Relaxed surfaces of Sr3Mo2O7 (I4/mmm)

Miller indices refer to the conventional cell with roughly a = 4.0 Å, c = 21.3 Å. A slab's termination, or an adsorbate's site, needn't be the most stable one. Unless it was free, the lattice is the bulk crystal's, which may come from another functional.

A (001) slab (4 Mo, 14 O and 6 Sr atoms), relaxed in RPBE with the first 4 atoms held:
24
Lattice="4.0123 0 0 0 8.0672 0 0 0 23.6102" pbc="T T F"
O 0 0.001 11.805
Sr 2.006 2.018 11.805
O 0 4.034 11.805
Sr 2.006 6.051 11.805
O 0 0.003 7.725
O 0 4.036 7.725
Sr 2.006 2.017 7.955
Sr 2.006 6.05 7.955
Mo 0 0 9.759
O 2.006 0.001 9.771
O 0 2.017 9.765
Mo 0 4.034 9.759
O 2.006 4.034 9.771
O 0 6.051 9.765
O 2.006 0.001 13.84
O 0 2.018 13.845
O 2.006 4.034 13.84
O 0 6.052 13.845
Mo 0 0.001 13.851
Mo 0 4.035 13.851
Sr 2.006 2.019 15.655
Sr 2.006 6.052 15.655
O 0 4.033 15.885
O 0 8.066 15.885

A (001) slab with H2O added as an adsorbate (2 H, 8 Mo, 29 O and 12 Sr atoms, net moment 0.9 μB), relaxed in RPBE with the first 28 atoms held:
51
Lattice="8.0245 0 0 0 8.0672 0 0 0 23.6102" pbc="T T F"
O 0 0.003 6.475
O 4.012 0.003 6.475
O 0 4.036 6.475
O 4.012 4.036 6.475
Sr 2.006 2.017 6.705
Sr 6.018 2.017 6.705
Sr 2.006 6.05 6.705
Sr 6.018 6.05 6.705
Mo 0 0 8.509
O 2.006 0.001 8.52
Mo 4.012 0 8.509
O 6.018 0.001 8.52
O 0 2.017 8.515
O 4.012 2.017 8.515
Mo 0 4.034 8.509
O 2.006 4.034 8.52
Mo 4.012 4.034 8.509
O 6.018 4.034 8.52
O 0 6.051 8.515
O 4.012 6.051 8.515
O 0 0.001 10.555
O 4.012 0.001 10.555
Sr 2.006 2.018 10.555
Sr 6.018 2.018 10.555
O 0 4.034 10.555
O 4.012 4.034 10.555
Sr 2.006 6.051 10.555
Sr 6.018 6.051 10.555
O 0.068 6.04 12.419
Mo 8.021 8.034 12.537
Mo 4.016 0.018 12.612
O 2.001 0.065 12.615
O 4.075 2.015 12.573
O 2.002 3.967 12.585
Mo 4.012 4.018 12.563
Mo 8.019 4.047 12.577
O 6.015 4.091 12.554
O 3.948 6.051 12.579
O 6.018 7.998 12.589
O 7.958 2.019 12.697
Sr 2.009 6.002 14.376
Sr 5.959 6.026 14.397
Sr 2.042 2.105 14.508
Sr 6.048 2.174 14.532
O 7.983 4.263 14.512
O 4.016 0.001 14.611
O 4.026 4.006 14.634
O 8.009 7.54 14.725
H 0.003 0.231 15.387
O 0.047 1.69 16.118
H 0.051 1.617 17.082

A (001) slab with H2O added as an adsorbate (2 H, 8 Mo, 29 O and 12 Sr atoms, net moment 0.1 μB), relaxed in RPBE with the first 28 atoms held:
51
Lattice="8.0245 0 0 0 8.0672 0 0 0 23.6102" pbc="T T F"
O 0 0.003 6.475
O 4.012 0.003 6.475
O 0 4.036 6.475
O 4.012 4.036 6.475
Sr 2.006 2.017 6.705
Sr 6.018 2.017 6.705
Sr 2.006 6.05 6.705
Sr 6.018 6.05 6.705
Mo 0 0 8.509
O 2.006 0.001 8.52
Mo 4.012 0 8.509
O 6.018 0.001 8.52
O 0 2.017 8.515
O 4.012 2.017 8.515
Mo 0 4.034 8.509
O 2.006 4.034 8.52
Mo 4.012 4.034 8.509
O 6.018 4.034 8.52
O 0 6.051 8.515
O 4.012 6.051 8.515
O 0 0.001 10.555
O 4.012 0.001 10.555
Sr 2.006 2.018 10.555
Sr 6.018 2.018 10.555
O 0 4.034 10.555
O 4.012 4.034 10.555
Sr 2.006 6.051 10.555
Sr 6.018 6.051 10.555
O 6.018 0.096 12.516
O 2.006 4.125 12.522
O 0.091 2.016 12.598
O 3.921 2.016 12.598
O 6.018 3.938 12.633
Mo 4.02 4.034 12.586
Mo 8.016 4.034 12.586
O 4.109 6.049 12.582
O 7.927 6.049 12.582
Mo 0.004 8.066 12.592
Mo 4.008 8.066 12.592
O 2.006 7.969 12.67
Sr 6.018 1.917 14.426
Sr 2.006 5.896 14.445
Sr 6.018 6.12 14.432
Sr 2.006 2.222 14.457
O 0.117 4.051 14.625
O 3.896 4.051 14.625
O 4.192 8.055 14.649
O 7.845 8.055 14.649
H 1.153 0.031 15.645
H 2.859 0.031 15.645
O 2.006 0.081 16.211

A (001) slab (8 Mo, 28 O and 12 Sr atoms), relaxed in RPBE with the first 28 atoms held:
48
Lattice="8.0245 0 0 0 8.0672 0 0 0 23.6102" pbc="T T F"
O 0 0.003 6.475
O 4.012 0.003 6.475
O 0 4.036 6.475
O 4.012 4.036 6.475
Sr 2.006 2.017 6.705
Sr 6.018 2.017 6.705
Sr 2.006 6.05 6.705
Sr 6.018 6.05 6.705
Mo 0 0 8.509
O 2.006 0.001 8.52
Mo 4.012 0 8.509
O 6.018 0.001 8.52
O 0 2.017 8.515
O 4.012 2.017 8.515
Mo 0 4.034 8.509
O 2.006 4.034 8.52
Mo 4.012 4.034 8.509
O 6.018 4.034 8.52
O 0 6.051 8.515
O 4.012 6.051 8.515
O 0 0.001 10.555
O 4.012 0.001 10.555
Sr 2.006 2.018 10.555
Sr 6.018 2.018 10.555
O 0 4.034 10.555
O 4.012 4.034 10.555
Sr 2.006 6.051 10.555
Sr 6.018 6.051 10.555
Mo 0.001 0 12.595
Mo 4.011 0 12.595
O 6.018 0.066 12.558
O 0.065 2.017 12.591
O 3.947 2.017 12.591
Mo 4.014 4.034 12.595
O 6.018 3.969 12.615
Mo 8.023 4.034 12.595
O 2.006 4.1 12.558
O 4.078 6.051 12.591
O 7.959 6.051 12.591
O 2.006 8.002 12.615
Sr 6.018 1.974 14.402
Sr 2.006 2.06 14.403
Sr 2.006 6.008 14.402
Sr 6.018 6.093 14.403
O 4.072 0.002 14.629
O 7.964 0.002 14.629
O 0.06 4.035 14.629
O 3.952 4.035 14.629

A (001) slab with NH3 added as an adsorbate (3 H, 8 Mo, 1 N, 28 O and 12 Sr atoms, net moment 0.1 μB), relaxed in RPBE with the first 28 atoms held:
52
Lattice="8.0245 0 0 0 8.0672 0 0 0 23.6102" pbc="T T F"
O 0 0.003 6.475
O 4.012 0.003 6.475
O 0 4.036 6.475
O 4.012 4.036 6.475
Sr 2.006 2.017 6.705
Sr 6.018 2.017 6.705
Sr 2.006 6.05 6.705
Sr 6.018 6.05 6.705
Mo 0 0 8.509
O 2.006 0.001 8.52
Mo 4.012 0 8.509
O 6.018 0.001 8.52
O 0 2.017 8.515
O 4.012 2.017 8.515
Mo 0 4.034 8.509
O 2.006 4.034 8.52
Mo 4.012 4.034 8.509
O 6.018 4.034 8.52
O 0 6.051 8.515
O 4.012 6.051 8.515
O 0 0.001 10.555
O 4.012 0.001 10.555
Sr 2.006 2.018 10.555
Sr 6.018 2.018 10.555
O 0 4.034 10.555
O 4.012 4.034 10.555
Sr 2.006 6.051 10.555
Sr 6.018 6.051 10.555
O 8.008 2.015 12.55
O 6.016 4.054 12.533
O 2.008 0.025 12.555
Mo 4.017 0.004 12.585
O 4.029 2.019 12.587
Mo 0 4.033 12.593
O 2.004 4.016 12.632
Mo 4.009 4.035 12.594
O 0.016 6.05 12.626
O 4.001 6.052 12.576
O 6.02 8.048 12.601
Mo 0 8.065 12.593
Sr 1.981 1.974 14.383
Sr 6.041 2.054 14.407
Sr 5.995 5.998 14.383
Sr 2.073 6.155 14.481
O 0.051 0.064 14.613
O 7.898 3.938 14.646
O 4.103 4.049 14.611
O 3.961 8.053 14.618
H 0.625 4.629 16.463
N 1.265 5.258 16.985
H 1.866 4.67 17.57
H 0.697 5.815 17.628
